Relaxed point defects in CoAl2O4 (Fd-3m)

Each is one defect in a periodic cell, named by the atoms that it adds and removes. Nearby atoms may have rearranged, and its site needn't be the most stable one. Unless it was free, the lattice is the bulk crystal's, which may come from another functional.

One O vacancy (Al32Co16O63), relaxed in r2SCANh:
111
Lattice="-8.0763 8.0763 0 0 -8.0763 -8.0763 -8.0763 0 8.0763" pbc="T T T"
O -2.135 -6.17 -6.17
O -6.17 -2.135 -6.17
Al -4.034 -6.055 -6.055
Al -6.055 -4.034 -6.055
Al -8.067 -2 -6.062
Al -10.076 0.01 -6.062
O -4.153 -4.153 -5.938
O -8.165 -0.088 -5.943
Co -1.001 -5.05 -5.05
Co -5.05 -1.001 -5.05
O -4.153 -5.938 -4.153
O -5.938 -4.153 -4.153
O -8.202 -1.907 -4.158
O -9.984 -0.125 -4.158
Al -6.055 -6.055 -4.034
Al -4.036 -4.036 -4.036
Al -2.018 -2.018 -4.036
Al -8.085 -0.009 -4.039
Al -6.085 1.991 -4.036
O -2.132 -3.92 -3.92
O -3.92 -2.132 -3.92
O -6.183 0.101 -3.907
O -7.975 1.893 -3.907
Co -7.068 -3.029 -3.029
Co -11.105 1.008 -3.029
O -10.228 -2.151 -2.151
O -6.17 -6.17 -2.135
O -3.92 -3.92 -2.132
O -2.133 -2.133 -2.133
O -7.964 0.113 -2.131
O -6.177 1.899 -2.137
Al -8.067 -6.062 -2
Al -2.018 -4.036 -2.018
Al -4.036 -2.018 -2.018
Al -14.138 0.01 -2
Al -6.061 -0.003 -2.011
Al -8.08 2.015 -2.011
O -8.202 -4.158 -1.907
O -5.94 -1.901 -1.901
O -12.235 -0.125 -1.907
O -4.155 -0.114 -1.9
O -9.977 2.137 -1.901
O -8.19 3.921 -1.9
Co -5.05 -5.05 -1.001
Co -9.098 -1.022 -1.022
Co -1.002 -1.002 -1.002
Co -5.052 3.024 -0.999
O -8.165 -5.943 -0.088
O -9.984 -4.158 -0.125
O -12.235 -1.907 -0.125
O -4.155 -1.9 -0.114
O -14.019 -0.088 -0.088
O -5.938 -0.114 -0.114
O -8.19 2.138 -0.114
O -9.977 3.921 -0.114
Al -10.076 -6.062 0.01
Al -8.085 -4.039 -0.009
Al -14.138 -2 0.01
Al -6.061 -2.011 -0.003
Al -12.115 -0.009 -0.009
Al -4.032 0.004 0.004
Al -10.087 2.015 -0.003
Al -8.073 4.044 0.004
O -6.183 -3.907 0.101
O -7.964 -2.131 0.113
O -10.207 0.113 0.113
O -2.134 0.12 0.12
O -11.983 1.893 0.101
O -3.916 1.904 0.12
O -6.173 4.161 0.12
O -7.957 5.942 0.12
Co -11.105 -3.029 1.008
Co -7.063 1.014 1.014
Co -11.111 5.041 1.011
Co -14.961 1.192 1.192
O -7.975 -3.907 1.893
O -6.177 -2.137 1.899
O -11.983 0.101 1.893
O -3.916 0.12 1.904
O -10.214 1.899 1.899
O -7.956 4.161 1.904
Al -6.085 -4.036 1.991
Al -8.08 -2.011 2.015
Al -10.087 -0.003 2.015
Al -12.113 1.991 1.991
O -9.977 -1.901 2.137
O -8.19 -0.114 2.138
O -5.937 2.139 2.139
O -12.277 3.876 2.106
O -9.974 6.179 2.126
Co -5.052 -0.999 3.024
Co -9.075 3.024 3.024
O -8.19 -1.9 3.921
O -9.977 -0.114 3.921
O -12.277 2.106 3.876
O -14.047 3.876 3.876
Al -8.073 0.004 4.044
Al -12.134 4.019 4.019
Al -10.105 6.047 4.025
O -10.234 4.137 4.137
O -12.016 5.918 4.137
O -6.173 0.12 4.161
O -7.956 1.904 4.161
Co -11.111 1.011 5.041
Co -15.142 5.041 5.041
O -7.957 0.12 5.942
O -12.016 4.137 5.918
Al -10.105 4.025 6.047
Al -12.128 6.047 6.047
O -9.974 2.126 6.179
O -14.026 6.179 6.179
